Relaxed surfaces of Cu2CdGeS4 (Pmn21)

Miller indices refer to the conventional cell with roughly a = 7.7 Å, b = 6.6 Å, c = 6.3 Å. A slab's termination, or an adsorbate's site, needn't be the most stable one. Unless it was free, the lattice is the bulk crystal's, which may come from another functional.

A (113) slab (12 Cd, 24 Cu, 12 Ge and 48 S atoms), relaxed in r2SCAN+rVV10 with the first 36 atoms held:
96
Lattice="10.0515 0 0 2.5657 16.1429 0 0 0 25.9576" pbc="T T F"
Cu 9.321 1.938 10.928
S 4.04 11.316 11.042
S 8.369 4.003 11.063
Ge 2.639 9.567 11.147
Cd 5.689 0.737 11.447
S 4.904 3.155 11.353
S 1.448 1.823 11.642
Cu 9.153 8.433 11.593
S 10.636 10.18 11.795
Cu 4.747 15.804 11.888
Cd 5.645 7.367 12.055
S 7.171 9.38 12.199
S 8.052 0.695 12.391
Ge 11.261 14.693 12.388
Cu 2.014 6.157 12.552
S 3.282 8.071 12.684
Cu 7.681 13.511 12.855
S 9.886 6.747 12.968
S 6.729 15.577 12.989
Ge 8.484 4.998 13.073
S 3.264 14.729 13.279
Cd 4.049 12.31 13.373
Cu 4.947 3.864 13.519
S 9.86 13.397 13.568
S 6.43 5.611 13.721
Cu 10.593 11.235 13.814
Cd 1.439 2.798 13.981
S 2.966 4.811 14.125
Ge 7.056 10.124 14.314
S 6.412 12.269 14.317
Cu 7.86 1.588 14.479
S 9.128 3.502 14.61
Cu 3.475 8.942 14.781
S 5.68 2.178 14.894
S 2.523 11.008 14.915
Ge 4.279 0.429 14.999
S 9.831 4.302 7.221
S 2.528 12.121 7.531
S 6.277 3.324 7.737
S 10.614 11.255 7.67
Ge 8.373 2.925 7.853
Ge 7.063 7.733 8.1
Cd 4.199 10.401 8.12
S 2.876 2.502 8.32
Cu 4.967 1.677 8.366
S 6.56 9.983 8.48
Cu 10.571 9.287 8.59
Cd 1.471 0.537 8.833
S 9.024 1.02 8.773
Ge 6.761 13.843 8.818
S 2.638 8.587 9.127
S 8.059 15.836 9.119
Cu 10.197 15.516 9.303
S 9.089 7.858 9.373
Cd 9.834 5.476 9.484
Cu 3.224 12.951 9.526
Cu 3.669 6.651 9.641
S 5.834 6.436 9.714
Cu 6.398 4.201 9.868
S 4.758 14.6 9.88
Cd 9.745 11.849 9.985
S 11.331 13.911 10.31
Ge 2.855 3.157 10.448
S 2.144 5.277 10.474
Cu 6.291 10.76 10.604
S 7.508 12.688 10.737
S 9.127 10.097 15.174
Cd 9.579 7.548 15.416
S 5.68 8.806 15.513
Cu 3.297 15.334 15.531
S 2.21 1.023 15.644
Cu 6.509 6.615 15.801
Cd 9.982 14.31 15.918
S 2.039 7.551 16.014
S 8.809 0.269 16.074
Ge 2.843 5.463 16.292
Cu 6.259 13.002 16.548
S 7.538 15.04 16.482
Cu 9.403 4.405 16.766
Cu 9.079 11.425 16.94
S 4.116 13.753 16.896
Ge 2.685 12.071 16.955
S 8.308 6.324 17.082
S 4.84 5.795 17.181
Cd 5.668 3.462 17.386
Cu 2.818 2.209 17.454
S 1.523 4.135 17.463
Cu 2.699 8.912 17.482
Cd 5.645 10.316 17.573
S 10.73 12.699 17.692
Ge 7.59 1.004 17.895
Cu 5.116 0.518 17.959
S 8.096 3.124 18.153
S 7.334 11.912 18.181
S 3.346 10.617 18.559
S 4.287 2.155 19.045

A (112) slab (8 Cd, 16 Cu, 8 Ge and 32 S atoms), relaxed in r2SCAN+rVV10 with the first 24 atoms held:
64
Lattice="10.0515 0 0 -1.64 11.733 0 0 0 24.8923" pbc="T T F"
S -0.942 7.244 10.47
Cd -0.201 11.514 10.471
S 9.128 0.579 10.975
Cd -0.157 4.874 10.96
S 5.654 5.977 10.973
Cu 6.22 10.402 11.16
S 4.04 11.053 11.473
Cu 6.387 3.885 11.571
S 2.206 4.987 11.897
Ge 2.639 9.344 11.864
Ge 2.85 2.871 12.247
S 0.584 10.055 12.402
Cu -0.899 8.299 12.49
S 8.369 3.842 12.695
Cu 9.321 1.782 12.901
S 7.171 9.333 12.933
S 4.904 3.053 13.12
Cd 5.645 7.323 13.121
Cd 5.689 0.683 13.61
S 1.448 1.786 13.623
S 3.282 8.121 13.625
Cu 2.014 6.211 13.81
S -0.165 6.862 14.123
Cu 0.542 11.427 14.221
S 7.956 0.396 7.441
S 5.809 0.035 7.611
S 7.157 6.08 7.582
S 3.091 5.221 7.905
Cu 8.716 4.744 8.136
Cu 7.765 10.607 8.148
Cd 5.337 4.368 8.24
S -0.097 10.506 8.179
Cd 3.983 9.588 8.73
S 0.035 3.272 8.801
Cu 2.682 3.435 8.989
Ge 8.454 1.776 9.218
Cu 0.297 8.697 9.333
S 6.42 9.154 9.258
Ge 7.059 7.061 9.589
Cu 5.143 0.767 9.719
S 6.458 2.627 9.754
S 2.471 8.088 9.989
Cu 3.385 5.879 10.082
S 3.072 1.742 10.293
S 8.059 0.781 14.483
Ge 8.504 5.129 14.554
Ge 7.086 10.404 14.931
S 6.348 5.704 14.987
Cu 4.867 3.867 15.288
S 2.554 11.404 15.363
S 2.945 5.135 15.585
Cd 1.315 3.159 15.819
Cu 3.59 9.234 15.759
S -0.97 10.715 15.841
Cd 0.205 8.552 15.923
Cu 7.597 2.301 16.041
Cu 5.857 7.46 16.165
S 9.066 3.992 16.361
S 5.727 9.582 16.492
Ge 4.059 1.459 16.683
S 5.738 2.744 17.093
Ge 3.705 6.683 17.094
S 2.194 8.337 17.348
S 2.231 1.742 17.705

A (012) slab (8 Cd, 16 Cu, 8 Ge and 32 S atoms), relaxed in r2SCAN+rVV10 with the first 24 atoms held:
64
Lattice="7.6655 0 0 0 14.4367 0 0 0 25.3676" pbc="T T F"
Cu 1.91 1.023 10.827
Cu 5.756 1.023 10.827
S 0 2.295 10.893
S 3.833 2.142 11.316
S 2.064 8.512 11.656
S 5.602 8.512 11.656
Cu 1.923 6.221 11.801
Cu 5.742 6.221 11.801
Cd 3.833 12.45 12.291
Ge 0 12.574 12.251
S 1.769 13.919 12.529
S 5.897 13.919 12.529
S 3.833 5.48 12.838
S 0 5.907 12.981
Cd 0 3.384 13.182
Ge 3.833 3.275 13.254
Cu 1.91 9.603 13.651
Cu 5.756 9.603 13.651
S 0 10.876 13.717
S 3.833 10.722 14.14
S 2.064 2.656 14.48
S 5.602 2.656 14.48
Cu 1.923 0.365 14.625
Cu 5.742 0.365 14.625
S 3.833 2.643 6.968
Ge 3.833 0.414 7.058
S 0 3.329 7.303
S 0 8.009 7.912
Cd 0 0.979 7.995
S 3.833 8.029 8.436
Cu 1.838 7.074 8.564
Cu 5.828 7.074 8.564
S 2.124 14.432 8.787
S 5.542 14.432 8.787
Cd 3.833 3.613 9.171
Ge 0 3.994 9.348
Cu 1.98 12.38 9.486
Cu 5.686 12.38 9.486
S 1.847 5.22 9.783
S 5.818 5.22 9.783
S 3.833 11.295 9.983
Cd 0 9.023 10.169
S 0 11.633 10.193
Ge 3.833 9.051 10.395
Ge 0 6.555 15.129
S 1.819 7.882 15.234
S 5.846 7.882 15.234
Cd 3.833 6.211 15.308
S 3.833 14.069 15.598
S 0 0.144 15.76
Cd 0 12.056 15.99
Ge 3.833 11.878 16.115
Cu 1.967 3.842 16.533
Cu 5.698 3.842 16.533
Cu 1.707 9.553 16.532
Cu 5.958 9.553 16.532
S 0 5.009 16.664
S 3.833 4.787 17.291
Cd 3.833 1.377 17.411
S 2.06 11.45 17.432
S 5.606 11.45 17.432
Ge 0 0.979 17.871
S 1.72 2.31 18.266
S 5.945 2.31 18.266

A (012) slab (8 Cd, 16 Cu, 8 Ge and 32 S atoms), relaxed in r2SCAN+rVV10 with the first 24 atoms held:
64
Lattice="7.6655 0 0 0 14.4367 0 0 0 25.3676" pbc="T T F"
Cu 1.91 1.023 10.827
Cu 5.756 1.023 10.827
S 0 2.295 10.893
S 3.833 2.142 11.316
S 2.064 8.512 11.656
S 5.602 8.512 11.656
Cu 1.923 6.221 11.801
Cu 5.742 6.221 11.801
Cd 3.833 12.45 12.291
Ge 0 12.574 12.251
S 1.769 13.919 12.529
S 5.897 13.919 12.529
S 3.833 5.48 12.838
S 0 5.907 12.981
Cd 0 3.384 13.182
Ge 3.833 3.275 13.254
Cu 1.91 9.603 13.651
Cu 5.756 9.603 13.651
S 0 10.876 13.717
S 3.833 10.722 14.14
S 2.064 2.656 14.48
S 5.602 2.656 14.48
Cu 1.923 0.365 14.625
Cu 5.742 0.365 14.625
S 3.833 2.653 6.972
Ge 3.833 0.446 7.15
S 0 3.352 7.299
S 0 8.048 7.897
Cd 0 1.007 7.978
S 3.833 8.034 8.435
Cu 1.828 7.086 8.553
Cu 5.838 7.086 8.553
S 2.108 14.427 8.787
S 5.558 14.427 8.787
Cd 3.833 3.636 9.18
Ge 0 4.003 9.35
Cu 1.978 12.372 9.488
Cu 5.688 12.372 9.488
S 1.843 5.232 9.781
S 5.822 5.232 9.781
S 3.833 11.295 9.984
Cd 0 9.02 10.168
S 0 11.63 10.202
Ge 3.833 9.05 10.393
Ge 0 6.554 15.13
S 1.819 7.881 15.235
S 5.846 7.881 15.235
Cd 3.833 6.211 15.311
S 3.833 14.069 15.598
S 0 0.14 15.759
Cd 0 12.052 15.992
Ge 3.833 11.878 16.115
Cu 1.963 3.837 16.534
Cu 5.702 3.837 16.534
Cu 1.71 9.552 16.532
Cu 5.956 9.552 16.532
S 0 5.002 16.662
S 3.833 4.776 17.285
Cd 3.833 1.373 17.418
S 2.061 11.449 17.433
S 5.605 11.449 17.433
Ge 0 0.968 17.877
S 1.719 2.305 18.265
S 5.946 2.305 18.265

A (112) slab (16 Cd, 32 Cu, 16 Ge and 64 S atoms), relaxed in r2SCAN+rVV10 with the first 44 atoms held:
128
Lattice="11.8471 0 0 2.7829 19.9095 0 0 0 24.9799" pbc="T T F"
S 0.701 0.834 10.975
S 6.528 3.528 10.973
Cd 6.24 9.435 10.96
S 2.092 10.789 10.975
S 7.92 13.483 10.973
Cd 7.631 19.39 10.96
Cu 10.832 2.355 11.16
Cu 12.223 12.31 11.16
S 11.778 4.423 11.473
S 13.17 14.378 11.473
Cu 4.355 3.091 11.571
Cu 5.747 13.046 11.571
Ge 10.28 6.048 11.864
S 6.025 7.079 11.897
Ge 11.672 16.003 11.864
S 7.417 17.034 11.897
Ge 3.84 6.735 12.247
Ge 5.232 16.69 12.247
S 11.269 7.984 12.402
S 12.66 17.939 12.402
Cu 9.735 9.696 12.49
Cu 11.126 19.651 12.49
S 4.038 1.135 12.695
S 5.429 11.09 12.695
Cu 1.866 0.477 12.901
S 9.641 1.56 12.933
Cu 3.258 10.432 12.901
S 11.033 11.515 12.933
Cd 7.862 3.35 13.121
S 3.736 4.675 13.12
Cd 9.254 13.305 13.121
S 5.128 14.63 13.12
Cd 1.28 4.226 13.61
S 8.98 5.58 13.625
S 2.96 8.273 13.623
Cd 2.672 14.181 13.61
S 10.371 15.535 13.625
S 4.351 18.228 13.623
Cu 7.264 7.101 13.81
Cu 8.655 17.055 13.81
S 8.21 9.169 14.123
S 9.602 19.123 14.123
Cu 12.634 7.836 14.221
Cu 14.025 17.791 14.221
S 0.687 2.06 7.447
S 2.075 11.954 7.496
S 6.425 2.04 7.579
S 0.614 4.229 7.634
S 7.695 11.898 7.635
S 1.98 14.11 7.644
S 7.484 16.18 7.934
S 13.074 18.62 8.018
Cu 4.872 0.693 8.121
Cu 10.789 0.845 8.084
S 5.883 6.23 8.055
S 11.662 8.614 8.058
Cu 12.15 10.748 8.132
Cd 4.936 4.046 8.24
Cd 6.462 13.976 8.173
Cd 10.319 4.679 8.739
Cd 11.666 14.563 8.734
S 4.87 9.684 8.754
S 6.011 19.457 8.805
Cu 4.374 7.537 8.986
Cu 5.74 16.718 9.011
Ge 1.979 1.364 9.233
S 9.556 2.328 9.269
Cu 9.879 8.439 9.309
Ge 3.452 11.294 9.256
S 10.92 12.237 9.297
Cu 11.301 18.341 9.27
Ge 8.708 11.919 9.526
Ge 7.394 1.967 9.592
Cu 1.473 4.833 9.728
S 4.507 13.192 9.743
Cu 2.841 14.723 9.725
S 3.076 3.225 9.777
S 9.029 6.366 10.001
S 10.434 16.314 9.992
Cu 6.721 5.747 10.095
Cu 8.094 15.691 10.08
S 2.698 6.745 10.281
Cd 12.743 8.591 10.278
S 4.018 16.673 10.315
Cd 14.089 18.569 10.266
S 8.673 9.879 10.503
S 10.083 19.806 10.459
S 1.074 1.864 14.501
S 2.445 11.798 14.517
Ge 5.286 0.801 14.554
Ge 6.656 10.766 14.561
Ge 10.737 1.498 14.924
Ge 12.096 11.585 14.91
S 6.214 2.827 15
S 7.549 12.814 15.002
Cu 4.749 4.613 15.163
S 12.304 5.873 15.339
Cu 5.935 14.547 15.289
S 13.735 15.801 15.365
S 6.165 6.33 15.634
S 7.451 16.285 15.582
Cu 10.09 5.172 15.722
S 11.826 9.482 15.699
Cu 11.434 15.136 15.748
Cd 4.305 8.085 15.831
Cd 5.712 18.18 15.812
S 13.536 19.389 15.841
Cd 11.229 18.541 15.923
Cu 2.673 2.177 16.04
Cd 9.543 8.417 16.034
Cu 4.019 12.022 16.077
Cu 8.021 3.06 16.167
Cu 9.347 13.097 16.187
S 4.085 0.423 16.357
S 5.455 10.3 16.355
S 10.138 2.971 16.481
S 11.475 12.974 16.514
Ge 3.684 15.671 16.679
S 3.433 4.021 16.915
Cu 1.513 8.66 16.889
Ge 7.544 5.261 17.145
S 4.713 13.824 17.098
Ge 8.88 15.34 17.089
Ge 1.796 5.478 17.221
S 10.722 16.612 17.36
S 9.399 6.512 17.498
S 4.218 17.433 17.715
S 2.895 7.401 17.857

A (112) slab (16 Cd, 32 Cu, 16 Ge and 64 S atoms), relaxed in r2SCAN+rVV10 with the first 44 atoms held:
128
Lattice="11.8471 0 0 2.7829 19.9095 0 0 0 24.9799" pbc="T T F"
S 0.701 0.834 10.975
S 6.528 3.528 10.973
Cd 6.24 9.435 10.96
S 2.092 10.789 10.975
S 7.92 13.483 10.973
Cd 7.631 19.39 10.96
Cu 10.832 2.355 11.16
Cu 12.223 12.31 11.16
S 11.778 4.423 11.473
S 13.17 14.378 11.473
Cu 4.355 3.091 11.571
Cu 5.747 13.046 11.571
Ge 10.28 6.048 11.864
S 6.025 7.079 11.897
Ge 11.672 16.003 11.864
S 7.417 17.034 11.897
Ge 3.84 6.735 12.247
Ge 5.232 16.69 12.247
S 11.269 7.984 12.402
S 12.66 17.939 12.402
Cu 9.735 9.696 12.49
Cu 11.126 19.651 12.49
S 4.038 1.135 12.695
S 5.429 11.09 12.695
Cu 1.866 0.477 12.901
S 9.641 1.56 12.933
Cu 3.258 10.432 12.901
S 11.033 11.515 12.933
Cd 7.862 3.35 13.121
S 3.736 4.675 13.12
Cd 9.254 13.305 13.121
S 5.128 14.63 13.12
Cd 1.28 4.226 13.61
S 8.98 5.58 13.625
S 2.96 8.273 13.623
Cd 2.672 14.181 13.61
S 10.371 15.535 13.625
S 4.351 18.228 13.623
Cu 7.264 7.101 13.81
Cu 8.655 17.055 13.81
S 8.21 9.169 14.123
S 9.602 19.123 14.123
Cu 12.634 7.836 14.221
Cu 14.025 17.791 14.221
S 0.688 2.061 7.445
S 2.095 11.971 7.485
S 6.422 2.05 7.577
S 0.616 4.224 7.63
S 7.7 11.899 7.632
S 1.988 14.122 7.645
S 7.484 16.176 7.932
S 5.891 6.246 8.043
S 13.065 18.628 8.026
Cu 4.872 0.699 8.119
Cu 10.787 0.848 8.085
S 11.629 8.661 8.068
Cu 12.173 10.777 8.119
Cd 4.94 4.062 8.241
Cd 6.463 13.972 8.174
Cd 10.326 4.679 8.743
Cd 11.671 14.565 8.735
S 4.869 9.675 8.751
S 6.013 19.459 8.802
Cu 4.364 7.522 8.994
Cu 5.744 16.729 9.009
Ge 1.98 1.365 9.234
S 9.557 2.329 9.268
Cu 9.857 8.388 9.313
Ge 3.454 11.289 9.257
S 10.923 12.24 9.296
Cu 11.292 18.332 9.274
Ge 8.71 11.916 9.525
Ge 7.392 1.971 9.589
Cu 1.472 4.83 9.73
S 4.51 13.188 9.744
Cu 2.849 14.725 9.728
S 3.08 3.228 9.774
S 9.014 6.349 10.004
S 10.432 16.311 9.991
Cu 6.679 5.74 10.095
Cu 8.087 15.695 10.082
S 2.684 6.748 10.282
Cd 12.73 8.597 10.283
S 4.021 16.674 10.311
Cd 14.09 18.567 10.273
S 8.676 9.875 10.498
S 10.083 19.81 10.458
S 1.078 1.861 14.503
S 2.444 11.8 14.513
Ge 5.289 0.807 14.556
Ge 6.653 10.761 14.565
Ge 10.741 1.499 14.925
Ge 12.096 11.579 14.913
S 6.211 2.833 14.994
S 7.549 12.812 15
Cu 4.735 4.624 15.172
S 12.301 5.868 15.334
Cu 5.938 14.544 15.289
S 13.734 15.801 15.364
S 6.165 6.334 15.633
S 7.45 16.284 15.581
Cu 10.098 5.174 15.726
S 11.826 9.477 15.694
Cu 11.435 15.135 15.752
Cd 5.716 18.184 15.815
S 13.535 19.387 15.838
Cd 4.28 8.062 15.857
Cd 11.225 18.549 15.929
Cu 2.674 2.19 16.046
Cd 9.548 8.402 16.03
Cu 4.019 12.017 16.074
Cu 8.019 3.062 16.162
Cu 9.346 13.095 16.187
S 4.083 0.429 16.354
S 5.448 10.292 16.35
S 10.136 2.967 16.479
S 11.474 12.973 16.513
Ge 3.684 15.669 16.678
S 3.424 4.037 16.921
Cu 1.503 8.649 16.895
Ge 7.538 5.259 17.142
S 4.711 13.82 17.094
Ge 8.88 15.339 17.088
Ge 1.74 5.454 17.291
S 10.72 16.613 17.358
S 9.395 6.506 17.501
S 4.218 17.431 17.713
S 2.884 7.403 17.876
